Relaxed crystal structures

Li3Pt2Au7 (P4/mmm), relaxed in r2SCAN:
{"group": "P4/mmm", "cell": {"a": 3.963, "c": 12.099}, "sites": [["Pt", "2f", 0, 0.5, 0], ["Li", "2g", 0, 0, 0.1518], ["Au", "2h", 0.5, 0.5, 0.1619], ["Au", "4i", 0, 0.5, 0.3306], ["Li", "1b", 0, 0, 0.5], ["Au", "1d", 0.5, 0.5, 0.5]]}

Li3Pt2Cu3Au4 (P4/mmm), relaxed in r2SCAN:
{"group": "P4/mmm", "cell": {"a": 3.97, "c": 10.725}, "sites": [["Pt", "2f", 0, 0.5, 0], ["Li", "2g", 0, 0, 0.1546], ["Cu", "2h", 0.5, 0.5, 0.1581], ["Au", "4i", 0, 0.5, 0.3291], ["Li", "1b", 0, 0, 0.5], ["Cu", "1d", 0.5, 0.5, 0.5]]}

Li3Pt2Au7 (P4/mmm), relaxed in r2SCAN:
{"group": "P4/mmm", "cell": {"a": 3.999, "c": 11.88}, "sites": [["Au", "2f", 0, 0.5, 0], ["Li", "2g", 0, 0, 0.1628], ["Pt", "2h", 0.5, 0.5, 0.1647], ["Au", "4i", 0, 0.5, 0.329], ["Li", "1b", 0, 0, 0.5], ["Au", "1d", 0.5, 0.5, 0.5]]}

Li4Ir3Au9 (I4/mmm), relaxed in r2SCAN:
{"group": "I4/mmm", "cell": {"a": 9.209, "c": 5.957}, "sites": [["Au", "2a", 0, 0, 0], ["Ir", "2b", 0, 0, 0.5], ["Ir", "4c", 0, 0.5, 0], ["Li", "8h", 0.2489, 0.2489, 0], ["Au", "16n", 0, 0.2525, 0.2574]]}
